Relaxed structures: In0.8125Ga0.1875As/InAs on In0.875Al0.125As(001)

Each layer is strained to the substrate's lattice, and an alloy is one quasirandom cell.

A superlattice of the two layers (As48Ga5In43), relaxed in r2SCAN:
96
Lattice="8.5334 0 0 0 8.5334 0 0 0 36.3538" pbc="T T T"
Ga 4.29 4.294 0.734
In 8.51 4.29 0.724
In 4.289 8.512 0.731
In 8.504 8.509 0.78
As 2.231 4.272 2.11
As 2.153 0 2.24
As 6.304 4.363 2.207
As 6.37 8.428 2.337
In 2.179 2.177 3.698
In 6.361 2.168 3.704
In 2.171 6.36 3.704
Ga 6.357 6.357 3.71
As 8.435 6.383 5.084
As 0.005 2.138 5.165
As 4.36 6.3 5.204
As 4.269 2.23 5.287
Ga 4.288 4.281 6.666
In 8.519 4.281 6.661
In 4.284 8.513 6.675
In 8.515 8.509 6.666
As 2.237 4.279 8.07
As 6.302 4.265 8.099
As 6.39 0.001 8.223
As 2.143 8.526 8.193
In 2.179 2.178 9.686
In 6.36 2.177 9.695
In 2.177 6.36 9.679
In 6.357 6.357 9.687
As 0.002 6.377 11.143
As 8.527 2.155 11.174
As 4.28 2.237 11.308
As 4.266 6.301 11.279
Ga 4.281 4.288 12.722
In 8.514 4.284 12.711
In 4.283 8.519 12.718
In 8.509 8.514 12.669
As 2.229 4.269 14.109
As 2.117 0.003 14.183
As 6.303 4.359 14.189
As 6.408 8.436 14.265
In 2.151 2.156 15.673
In 6.381 2.151 15.669
In 2.146 6.382 15.67
Ga 6.376 6.38 15.659
As 4.365 6.4 17.116
As 8.425 6.375 17.078
As 4.268 2.133 17.216
As 8.531 2.154 17.176
In 4.288 4.294 18.704
In 8.507 4.292 18.693
In 4.288 8.507 18.7
In 8.507 8.506 18.65
As 2.128 4.291 20.208
As 2.119 8.508 20.192
As 6.411 8.529 20.242
As 6.401 4.271 20.259
In 2.129 2.129 21.722
In 6.403 2.129 21.777
In 2.128 6.404 21.77
In 6.403 6.404 21.787
As 0.014 2.133 23.296
As 4.252 2.131 23.289
As 0.004 6.401 23.317
As 4.261 6.402 23.309
In 0.005 0.006 24.844
In 4.262 0.005 24.841
In 0.005 4.262 24.844
In 4.262 4.262 24.84
As 2.134 0.001 26.383
As 6.4 0.002 26.376
As 2.133 4.266 26.387
As 6.401 4.265 26.38
In 2.131 2.131 27.92
In 6.403 2.131 27.919
In 2.131 6.403 27.922
In 6.404 6.403 27.921
As 4.267 2.132 29.449
As 0.001 2.121 29.463
As 0.003 6.412 29.47
As 4.266 6.403 29.456
In 0.005 0.005 31.032
In 4.263 0.005 30.992
In 0.006 4.262 30.986
In 4.263 4.262 30.985
As 6.379 0.006 32.547
As 2.134 4.252 32.528
As 6.401 4.261 32.508
As 2.156 0.015 32.567
In 2.157 2.151 34.119
In 6.38 2.152 34.072
In 2.156 6.382 34.063
In 6.379 6.382 34.053
As 8.511 2.119 35.603
As 4.272 6.3 35.632
As 8.53 6.415 35.551
As 4.294 2.237 35.684
